Relaxed surfaces of Ag2CdSiSe3S (Cm)

Miller indices refer to the conventional cell with roughly a = 8.2 Å, b = 8.3 Å, c = 7.2 Å, beta = 124.2°. A slab's termination, or an adsorbate's site, needn't be the most stable one. Unless it was free, the lattice is the bulk crystal's, which may come from another functional.

A (001) slab (6 Ag, 3 Cd, 3 S, 9 Se and 3 Si atoms), relaxed in r2SCAN+rVV10 with the first 14 atoms held:
24
Lattice="5.7272 0 0 -0.0697 5.7268 0 0 0 32.2087" pbc="T T F"
S 2.989 3.026 11.499
Se 5.469 5.536 11.707
Ag 4.269 1.65 13.136
Ag 1.598 4.288 13.136
Se 2.782 0.241 14.811
Se 0.207 2.785 14.811
Si 1.433 1.45 16.202
Cd 4.258 4.31 16.2
S 0.208 0.211 17.436
Se 2.687 2.72 17.643
Ag 4.544 1.473 19.072
Ag 1.418 4.562 19.072
Se 5.658 3.152 20.747
Se 3.083 5.696 20.747
Ag 1.377 4.297 8.432
Se 3.323 0.05 8.825
Se 5.25 2.788 8.81
Cd 1.396 1.388 10.203
Si 4.228 4.258 10.261
Cd 1.504 1.519 22.188
Si 4.309 4.357 22.154
S 3.328 2.957 23.448
Se 5.38 0.12 23.62
Ag 1.513 4.379 23.857

A (010) slab (6 Ag, 3 Cd, 3 S, 9 Se and 3 Si atoms), relaxed in r2SCAN+rVV10:
24
Lattice="7.1345 0 0 -2.6691 6.698 0 0 0 26.3024" pbc="T T F"
Se 2.705 0.85 7.1
Ag 0.443 0.445 7.922
Se 1.181 4.38 8.713
Si 0.878 6.678 8.943
S 5.581 0.76 9.137
Cd -0.952 3.21 9.569
Se 2.496 0.647 10.894
Ag 4.452 6.631 10.949
Ag 1.849 3.238 10.97
Se 4.51 4.011 11.38
Se 6.029 1.009 13.151
Si 5.767 3.292 13.151
S 0.688 3.95 13.151
Cd 0.961 6.541 13.151
Se 4.51 4.011 14.922
Ag 1.849 3.238 15.332
Se 2.496 0.647 15.409
Ag 4.452 6.631 15.353
Cd -0.952 3.21 16.733
S 5.581 0.76 17.165
Si 0.878 6.678 17.359
Se 1.181 4.38 17.589
Ag 0.443 0.445 18.381
Se 2.705 0.85 19.202

A (001) slab (6 Ag, 3 Cd, 3 S, 9 Se and 3 Si atoms), relaxed in r2SCAN+rVV10 with the first 12 atoms held:
24
Lattice="5.7272 0 0 -0.0697 5.7268 0 0 0 30.5338" pbc="T T F"
Ag 4.449 1.377 11.461
Ag 1.323 4.466 11.461
Se 5.563 3.056 13.136
Se 2.988 5.6 13.136
Cd 1.381 1.398 14.525
Si 4.214 4.265 14.527
S 2.989 3.026 15.761
Se 5.469 5.536 15.968
Ag 4.269 1.65 17.398
Ag 1.598 4.288 17.398
Se 2.782 0.241 19.072
Se 0.207 2.785 19.072
Se 2.65 0.173 7.224
Se 0.141 2.652 7.224
Cd 4.181 4.232 8.498
Si 1.36 1.376 8.626
S 0.12 0.121 9.88
Se 2.627 2.659 10.09
Cd 4.305 4.358 20.418
Si 1.45 1.468 20.505
S 0.336 0.341 21.965
Se 2.731 2.764 22.014
Ag 3.51 0.263 22.523
Ag 0.221 3.513 22.523

A (111) slab (8 Ag, 4 Cd, 4 S, 12 Se and 4 Si atoms), relaxed in r2SCAN+rVV10 with the first 12 atoms held:
32
Lattice="5.7272 0 0 -2.7116 10.4022 0 0 0 26.955" pbc="T T F"
S 3.129 9.372 11.154
Ag 1.392 1.033 11.713
Se -0.094 3.147 12.284
Cd 1.451 5.3 12.479
Se -0.119 7.429 12.757
Ag 1.738 9.269 13.219
Se 3.058 1.057 13.736
Si 4.284 2.947 14.116
S 3.059 4.669 14.422
Ag -1.389 6.733 14.981
Se 2.852 8.846 15.552
Cd 1.381 0.597 15.747
Se 0.11 0.275 7.332
S 0.343 3.888 7.649
Si 0.974 2.03 8.277
Se -0.261 7.954 8.849
Ag 1.158 5.799 9.004
Cd 1.432 9.917 9.23
Se 2.772 1.881 9.604
Ag -0.88 3.684 9.809
Se 3.222 5.714 10.513
Si -1.346 7.678 10.823
Se -0.001 2.838 15.902
Ag 2.047 4.63 16.763
Se 0.276 6.777 16.999
Si 1.439 8.731 17.372
S 3.171 0.231 17.608
Ag 4.07 2.838 17.79
Cd 3.893 6.254 18.545
Ag -1.375 9.765 18.801
Se 2.618 4.18 19.269
Se 2.43 8.375 19.406
